Relaxed structures: Fm-3m CsF(110) on Cmc21 K2S3(100)

3 cells of CsF(110) on 1 of K2S3(100), with [1-1-2] along [001]; the film is strained by +0.8% and −4.2% in the plane and +2.3% along its normal. The learned potential PET-MAD placed the film on the substrate, for up to three pairs of terminations. DFT then relaxed up to 6 Å on each side of the interface, with the rest of the substrate held and the rest of the film rigid, and the same atoms of each slab alone.

The interface (27 Cs, 27 F, 20 K and 30 S atoms), relaxed in r2SCAN+rVV10:
104
Lattice="7.3464 0 0 0 9.8714 0 0 0 51.2" pbc="T T F"
S 6.411 2.922 6.707
S 2.736 6.957 6.705
K 1.833 4.072 8.055
K 5.508 5.798 8.056
S 5.129 2.711 8.309
S 1.448 7.155 8.303
K 0.076 0.631 8.545
K 3.741 9.236 8.558
S 6.176 3.322 10.019
S 2.492 6.549 10.019
S 2.518 1.7 10.276
S 6.189 8.175 10.272
K 3.693 4.239 11.945
K 0.023 5.631 11.947
K 5.321 1.024 11.987
S 1.316 2.064 11.954
S 4.992 7.804 11.953
K 1.644 8.848 11.991
S 2.488 1.582 13.622
S 6.161 8.29 13.622
S 6.161 3.354 13.931
S 2.488 6.518 13.931
K 7.337 0.734 15.595
S 4.983 2.903 15.595
K 1.631 3.902 15.595
K 5.304 5.969 15.595
S 1.31 6.968 15.595
K 3.664 9.138 15.595
S 6.161 3.354 17.258
S 2.488 6.518 17.258
S 2.488 1.582 17.567
S 6.161 8.29 17.567
K 5.294 1.019 19.165
S 1.298 2.031 19.236
K 1.648 8.825 19.204
K 3.627 4.204 19.277
K 0.039 5.609 19.283
S 5.014 7.816 19.253
S 2.514 1.648 20.898
S 6.274 8.213 20.894
S 6.098 3.32 21.098
S 2.554 6.488 21.188
K 3.736 9.154 22.467
K 0.085 0.766 22.654
S 5.109 2.793 22.852
S 1.477 7.038 22.891
K 5.528 5.862 22.979
K 2.269 3.945 24.329
S 6.453 3.143 24.397
S 2.832 6.992 24.466
F 2.396 3.539 26.788
Cs 7.266 5.431 27.099
Cs 4.949 1.899 27.255
F 4.878 6.978 27.297
F 7.326 0.302 27.357
Cs 2.41 8.65 27.378
F 6.129 3.699 29.149
Cs 3.618 5.219 29.131
Cs 1.225 2.083 29.194
F 1.197 6.87 29.252
F 3.666 0.411 29.356
Cs 6.094 8.554 29.359
F 0.016 0.396 31.428
F 2.443 3.65 31.418
Cs 7.326 5.272 31.436
F 4.839 6.862 31.422
Cs 4.903 2.033 31.456
Cs 2.431 8.567 31.456
F 3.662 0.351 33.574
Cs 1.213 1.996 33.574
F 6.111 3.642 33.574
Cs 3.662 5.287 33.574
F 1.213 6.932 33.574
Cs 6.111 8.577 33.574
F 7.335 0.351 35.726
Cs 4.886 1.996 35.726
F 2.438 3.642 35.726
Cs 7.335 5.287 35.726
F 4.886 6.932 35.726
Cs 2.438 8.577 35.726
F 3.662 0.351 37.877
Cs 1.213 1.996 37.877
F 6.111 3.642 37.877
Cs 3.662 5.287 37.877
F 1.213 6.932 37.877
Cs 6.111 8.577 37.877
F 7.33 0.36 40.001
F 2.433 3.65 40.001
F 4.881 6.941 40.001
Cs 4.873 1.995 40.061
Cs 7.321 5.285 40.061
Cs 2.424 8.576 40.061
Cs 1.223 2.004 42.196
Cs 3.672 5.295 42.196
Cs 6.12 8.585 42.196
F 3.657 0.349 42.351
F 6.106 3.639 42.351
F 1.208 6.93 42.351
F 7.345 0.363 44.166
F 2.448 3.653 44.166
F 4.896 6.943 44.166
Cs 4.886 1.992 44.371
Cs 7.335 5.283 44.371
Cs 2.437 8.573 44.371

The strained slab of Fm-3m CsF(110) alone (27 Cs and 27 F atoms), relaxed in r2SCAN+rVV10:
54
Lattice="7.3464 0 0 0 9.8714 0 0 0 30.72" pbc="T T F"
Cs 4.883 1.977 6.768
Cs 7.33 5.269 6.767
Cs 2.434 8.56 6.768
F 7.33 0.335 6.931
F 2.432 3.626 6.929
F 4.882 6.918 6.93
F 3.659 0.335 8.772
F 6.107 3.624 8.77
F 1.209 6.915 8.769
Cs 1.211 1.978 8.91
Cs 3.658 5.269 8.909
Cs 6.108 8.561 8.911
Cs 7.333 5.268 11.05
F 7.333 0.333 11.113
Cs 4.886 1.98 11.054
F 2.435 3.623 11.113
F 4.885 6.913 11.112
Cs 2.437 8.559 11.052
F 3.663 0.33 13.224
Cs 1.214 1.975 13.224
F 6.112 3.62 13.224
Cs 3.663 5.266 13.224
F 1.214 6.911 13.224
Cs 6.112 8.556 13.224
F 7.336 0.33 15.375
Cs 4.887 1.975 15.375
F 2.438 3.62 15.375
Cs 7.336 5.266 15.375
F 4.887 6.911 15.375
Cs 2.438 8.556 15.375
F 3.663 0.33 17.527
Cs 1.214 1.975 17.527
F 6.112 3.62 17.527
Cs 3.663 5.266 17.527
F 1.214 6.911 17.527
Cs 6.112 8.556 17.527
F 7.331 0.338 19.651
Cs 4.873 1.973 19.711
F 2.433 3.629 19.651
Cs 7.322 5.264 19.711
F 4.882 6.919 19.651
Cs 2.425 8.554 19.711
Cs 1.224 1.983 21.846
Cs 3.672 5.274 21.846
Cs 6.121 8.564 21.846
F 3.658 0.328 22
F 6.107 3.618 22
F 1.209 6.909 22
F 0 0.341 23.816
F 2.449 3.632 23.816
F 4.897 6.922 23.816
Cs 4.887 1.971 24.021
Cs 7.336 5.261 24.021
Cs 2.438 8.552 24.021
